Relaxed crystal structures

Ba2CuO2F (R-3m), relaxed in r2SCAN:
{"group": "R-3m", "cell": {"a": 4.223, "c": 25.062}, "sites": [["Ba", "6c", 0, 0, 0.2329], ["Cu", "3a", 0, 0, 0], ["O", "6c", 0, 0, 0.0714], ["F", "3b", 0, 0, 0.5]]}

Li3Cu3Nb2S8 (I213), relaxed in r2SCAN:
{"group": "I2_13", "cell": {"a": 11.459}, "sites": [["Nb", "8a", 0.0093, 0.0093, 0.0093], ["Cu", "12b", 0.0143, 0, 0.25], ["Li", "12b", 0.4936, 0, 0.25], ["S", "8a", 0.1255, 0.1255, 0.1255], ["S", "24c", 0.8939, 0.8944, 0.1249]]}

Li2CuNbS4 (P31), relaxed in r2SCAN:
{"group": "P3_1", "cell": {"a": 8.267, "c": 10.063}, "sites": [["Nb", "3a", 0.6939, 0.6944, 0], ["Cu", "3a", 0.0001, 0.8592, 0.166], ["Li", "3a", 0.4983, 0.8625, 0.1489], ["Li", "3a", 0.4946, 0.364, 0.1835], ["S", "3a", 0.6839, 0.71, 0.2264], ["S", "3a", 0.0006, 0.8469, 0.9322], ["S", "3a", 0.547, 0.8383, 0.9054], ["S", "3a", 0.5492, 0.3896, 0.9368]]}

Li7Cu2Nb3S12 (P-42m), relaxed in r2SCAN:
{"group": "P-42m", "cell": {"a": 6.058, "c": 17.034}, "sites": [["Nb", "1a", 0, 0, 0], ["Nb", "2g", 0, 0, 0.3223], ["Cu", "2g", 0, 0, 0.1612], ["Li", "1c", 0, 0, 0.5], ["Li", "2e", 0.5, 0, 0], ["Li", "4m", 0, 0.5, 0.3209], ["S", "4n", 0.2172, 0.2172, 0.0781], ["S", "4n", 0.2176, 0.2176, 0.3986], ["S", "4n", 0.2167, 0.2167, 0.7562]]}

RbCu2TaS4 (Ama2), relaxed in r2SCAN:
{"group": "Ama2", "cell": {"a": 7.519, "b": 18.821, "c": 5.529}, "sites": [["Ta", "4b", 0.25, 0.1084, 0], ["Cu", "4a", 0, 0, 0.9821], ["Cu", "4b", 0.25, 0.1025, 0.4998], ["Rb", "4b", 0.25, 0.32, 0.7544], ["S", "4b", 0.25, 0.0061, 0.2342], ["S", "4b", 0.25, 0.2035, 0.2549], ["S", "8c", 0.0035, 0.1036, 0.7556]]}

RbCu2TaS4 (Pma2), relaxed in r2SCAN:
{"group": "Pma2", "cell": {"a": 13.952, "b": 5.534, "c": 5.535}, "sites": [["Ta", "2a", 0, 0, 0], ["Cu", "2a", 0, 0, 0.4993], ["Cu", "2b", 0, 0.5, -0.0008], ["Rb", "2c", 0.25, 0.2683, 0.7313], ["S", "4d", 0.0923, 0.2439, 0.2404], ["S", "4d", 0.0925, 0.759, 0.7555]]}

RbCu2TaS4 (Pbcm), relaxed in r2SCAN:
{"group": "Pbcm", "cell": {"a": 5.529, "b": 18.875, "c": 7.513}, "sites": [["Ta", "4d", -0.0023, 0.3582, 0.25], ["Cu", "4c", 0.9799, 0.25, 0], ["Cu", "4d", 0.4976, 0.3523, 0.25], ["Rb", "4d", 0.7409, 0.5703, 0.25], ["S", "4d", 0.232, 0.2562, 0.25], ["S", "4d", 0.2523, 0.4531, 0.25], ["S", "8e", 0.7534, 0.3532, 0.0032]]}
